Relaxed structures: Hg0.25Zn0.75S/MgS on ZnS0.75Se0.25(001)

Each layer is strained to the substrate's lattice, and an alloy is one quasirandom cell.

Bulk Hg0.25Zn0.75S, strained in its (001) plane (4 Hg, 16 S and 12 Zn atoms), relaxed in r2SCAN+rVV10:
32
Lattice="7.6933 0 0 0 7.6933 0 0 0 11.1615" pbc="T T T"
Zn 3.908 3.876 0.661
Zn 7.624 3.881 0.662
Hg 7.601 7.646 0.66
Zn 3.922 7.66 0.656
S 1.916 3.855 1.846
S 2.045 7.686 1.97
S 5.77 3.87 2.118
S 5.639 7.692 2.245
Hg 1.924 1.965 3.542
Zn 5.751 1.962 3.516
Zn 5.753 5.751 3.513
Hg 1.927 5.729 3.565
S 3.968 1.933 5.022
S 7.563 1.928 5.002
S 3.986 5.759 5.004
S 7.55 5.767 4.983
Zn 3.895 3.855 6.314
Zn 7.632 3.857 6.32
Zn 3.902 7.683 6.313
Zn 7.637 7.684 6.315
S 1.929 3.961 7.535
S 1.927 7.573 7.556
S 5.767 0.004 7.727
S 5.75 3.844 7.702
Hg 1.977 1.926 9.049
Zn 5.749 1.936 9.029
Zn 1.965 5.752 9.029
Zn 5.755 5.758 9.03
S 0.002 5.643 10.298
S 7.565 2.046 10.428
S 3.874 5.77 10.421
S 4.003 1.919 10.551

A superlattice of the two layers (7 Hg, 24 Mg, 48 S and 17 Zn atoms), relaxed in r2SCAN:
96
Lattice="7.6933 0 0 0 7.6933 0 0 0 34.5224" pbc="T T T"
Zn 3.905 0.001 0.624
Zn 3.902 3.844 0.634
Zn 7.636 3.84 0.637
Hg 7.602 7.683 0.593
S 1.918 3.846 1.841
S 2.031 0.001 1.943
S 5.771 3.837 2.079
S 5.646 0.011 2.189
Zn 5.749 1.949 3.497
Hg 1.921 1.958 3.527
Hg 1.925 5.737 3.531
Zn 5.751 5.747 3.454
S 7.541 5.767 4.945
S 3.968 1.929 5.003
S 7.559 1.926 4.985
S 3.992 5.76 4.965
Zn 3.899 3.859 6.285
Zn 7.631 3.861 6.291
Zn 3.906 7.676 6.287
Zn 7.635 7.678 6.289
S 1.93 3.963 7.502
S 1.927 7.572 7.525
S 5.77 0.003 7.701
S 5.752 3.846 7.676
Hg 1.977 1.927 9.016
Zn 5.756 1.937 8.998
Zn 1.964 5.753 8.992
Zn 5.759 5.759 8.999
S 0.005 5.647 10.268
S 7.568 2.044 10.401
S 3.873 5.775 10.382
S 4.004 1.921 10.516
Zn 3.911 3.883 11.777
Zn 7.624 3.884 11.787
Hg 7.603 7.644 11.796
Zn 3.922 7.66 11.779
S 1.921 3.865 12.97
S 2.05 7.685 13.103
S 5.766 3.881 13.239
S 5.634 7.684 13.372
Zn 5.74 1.967 14.621
Hg 1.931 1.973 14.658
Hg 1.935 5.729 14.694
Zn 5.741 5.748 14.657
S 7.553 1.937 16.092
S 3.976 1.951 16.141
S 7.555 5.766 16.117
S 3.976 5.751 16.169
Mg 3.88 0.012 17.58
Mg 7.651 0.012 17.56
Mg 3.879 3.843 17.625
Mg 7.649 3.844 17.578
S 1.913 0.006 18.998
S 1.905 3.846 19.02
S 5.772 0.005 19.085
S 5.778 3.846 19.108
Mg 1.916 1.92 20.497
Mg 1.916 5.778 20.491
Mg 5.77 5.778 20.548
Mg 5.77 1.919 20.553
S 0.013 1.922 21.995
S 3.827 1.923 21.99
S 0.013 5.772 21.991
S 3.826 5.772 21.986
Mg 0.003 -0.001 23.461
Mg 3.839 -0.001 23.46
Mg 0.003 3.848 23.461
Mg 3.839 3.848 23.46
S 1.921 3.847 24.935
S 5.769 3.846 24.928
S 1.92 7.692 24.931
S 5.769 7.692 24.924
Mg 1.918 1.919 26.399
Mg 5.775 1.92 26.4
Mg 1.918 5.772 26.4
Mg 5.775 5.772 26.401
S 0.003 1.917 27.88
S 3.844 1.909 27.858
S 0.003 5.774 27.88
S 3.844 5.781 27.86
Mg 0.014 3.845 29.347
Mg 3.837 3.844 29.303
Mg 3.838 7.692 29.349
Mg 0.014 7.692 29.365
S 1.951 3.845 30.81
S 5.749 3.844 30.764
S 5.766 7.692 30.813
S 1.934 7.691 30.856
Mg 5.743 5.747 32.249
Mg 1.965 1.942 32.315
Mg 5.744 1.943 32.253
Mg 1.968 5.748 32.313
S 7.67 2.06 33.672
S 7.669 5.619 33.671
S 3.89 1.923 33.807
S 3.892 5.77 33.812
